Relaxed point defects in InI (Fm-3m)

Each is one defect in a periodic cell, named by the atoms that it adds and removes. Nearby atoms may have rearranged, and its site needn't be the most stable one. Unless it was free, the lattice is the bulk crystal's, which may come from another functional.

One interstitial H atom (HI27In27, charge +1), relaxed in r2SCAN:
55
Lattice="10.463 0 -10.463 0 10.463 -10.463 10.463 10.463 0" pbc="T T T"
H 10.92 11.232 -20.461
In 10.484 13.906 -17.457
In 7.01 10.471 -17.351
I 13.964 13.948 -17.423
In 13.974 17.427 -17.413
I 17.462 17.448 -17.447
In 10.476 6.998 -17.3
I 10.439 10.43 -17.193
In 17.226 10.477 -14.161
In 10.463 17.231 -14.107
I 6.933 10.476 -13.995
I 17.439 13.962 -13.951
In 17.392 17.406 -13.993
In 10.471 3.578 -13.874
I 10.455 6.911 -13.944
In 3.576 10.47 -13.914
In 10.46 10.453 -13.869
I 13.882 10.468 -13.938
I 10.46 13.87 -13.904
In 13.96 13.952 -13.938
I 13.94 17.45 -13.923
I 17.691 10.355 -10.556
In 7.05 3.57 -10.452
I 6.972 6.907 -10.467
I 3.723 10.403 -10.494
In 7.053 10.446 -10.465
I 7.024 13.858 -10.463
I 14.017 13.909 -10.453
In 6.814 17.225 -10.461
I 10.458 17.841 -10.462
I 10.481 3.902 -10.444
In 3.621 6.986 -10.448
I 13.936 6.959 -10.44
In 10.485 7.135 -10.432
In 13.991 10.512 -10.394
In 3.467 13.896 -10.442
In 10.56 14.077 -10.37
I 10.716 10.838 -10.201
In 3.509 3.489 -6.954
I 6.999 3.497 -6.969
I 3.505 6.986 -6.959
In 6.974 6.959 -6.961
I 10.489 6.972 -6.982
In 3.429 10.463 -7.033
I 6.985 10.467 -7.043
I 13.945 10.466 -6.98
In 6.986 13.952 -6.967
In 10.529 10.521 -6.926
I 10.479 13.926 -6.925
I 3.492 3.497 -3.461
In 6.964 3.5 -3.498
In 3.5 6.959 -3.487
I 6.98 7 -3.481
I 10.371 10.358 -3.225
In 10.02 10.105 -0.438

One interstitial H atom (HI27In27, charge -1), relaxed in r2SCAN:
55
Lattice="10.463 0 -10.463 0 10.463 -10.463 10.463 10.463 0" pbc="T T T"
I 13.756 13.715 -17.627
I 17.639 17.655 -17.635
I 10.464 10.465 -17.443
In 17.091 14.308 -17.095
In 14.317 17.047 -17.075
H 15.693 15.706 -15.691
In 14.303 14.317 -14.301
In 17.071 17.05 -14.315
I 10.416 6.967 -13.958
I 6.955 10.424 -13.971
In 10.458 10.462 -13.967
I 13.959 10.518 -13.96
I 10.502 13.956 -13.957
In 13.895 7.028 -13.899
In 7.022 13.899 -13.905
I 17.636 13.718 -13.76
I 13.747 17.661 -13.757
I 10.463 3.482 -10.464
I 6.969 6.968 -10.505
In 10.464 6.964 -10.465
I 3.485 10.466 -10.463
In 6.96 10.461 -10.47
I 10.464 10.461 -10.462
In 13.967 10.461 -10.46
I 17.444 10.465 -10.464
In 10.466 13.967 -10.465
I 13.959 13.958 -10.499
I 10.463 17.447 -10.463
In 10.465 20.92 -10.464
In 6.957 3.505 -10.36
In 3.509 6.957 -10.35
I 13.96 6.97 -10.423
I 6.97 13.956 -10.425
In 6.961 0.115 -6.961
In 10.361 3.504 -6.955
In 0.115 6.955 -6.954
In 7.027 7.026 -7.031
I 10.504 6.969 -6.968
In 3.512 10.334 -6.953
I 13.969 10.415 -6.957
I 6.967 10.518 -6.968
In 10.468 10.46 -6.959
In 13.904 13.894 -7.022
I 10.422 13.956 -6.968
I 6.927 3.553 -6.929
I 3.55 6.904 -6.915
I 6.909 6.909 -3.55
In 3.504 0.119 -3.502
In 0.106 3.506 -3.508
I 3.54 3.557 -3.534
In 10.345 6.955 -3.509
In 6.95 10.336 -3.513
I 10.462 10.465 -3.483
In 3.509 3.505 -0.102
In 6.956 6.957 -0.116

One interstitial H atom (HI27In27, atomic moments summing to 0.6 μB), loosely relaxed in r2SCAN:
55
Lattice="10.463 0 -10.463 0 10.463 -10.463 10.463 10.463 0" pbc="T T T"
H 11.01 11.116 -20.373
In 13.868 10.471 -17.52
In 10.484 13.879 -17.488
In 6.998 10.467 -17.377
I 13.976 13.97 -17.412
In 13.963 17.441 -17.424
I 17.451 17.428 -17.445
In 10.479 7.015 -17.346
I 10.434 10.427 -17.189
I 13.974 10.462 -13.982
I 17.432 13.961 -13.956
In 10.463 17.354 -14.014
In 17.416 17.418 -13.97
In 10.473 3.552 -13.894
I 10.454 6.957 -13.906
In 13.951 6.969 -13.941
In 3.549 10.466 -13.925
I 6.992 10.466 -13.934
In 10.467 10.467 -13.872
In 6.977 13.946 -13.948
I 10.462 13.929 -13.938
In 13.95 13.942 -13.932
I 13.942 17.427 -13.937
In 7.031 3.544 -10.452
I 10.455 3.859 -10.472
I 7.016 6.949 -10.471
I 3.734 10.416 -10.492
In 7.053 10.462 -10.458
I 6.99 13.922 -10.463
In 6.91 17.35 -10.461
I 13.986 6.932 -10.442
In 3.578 7.005 -10.444
In 10.498 7.128 -10.422
In 13.962 10.492 -10.434
I 17.388 10.463 -10.386
In 3.435 13.873 -10.442
I 13.991 13.944 -10.436
In 10.521 14.047 -10.404
I 10.539 17.598 -10.385
I 10.608 10.746 -10.313
In 3.503 3.482 -6.959
I 7 3.498 -6.966
I 3.507 6.989 -6.953
In 6.982 6.97 -6.971
I 6.941 10.464 -6.951
In 10.491 10.5 -6.958
I 13.961 10.476 -6.964
In 6.994 13.942 -6.975
I 10.482 6.939 -6.936
I 10.488 13.949 -6.933
In 6.887 10.459 -3.574
I 3.495 3.497 -3.461
I 6.965 6.973 -3.495
I 10.54 10.468 -3.531
In 9.965 10.092 -0.492
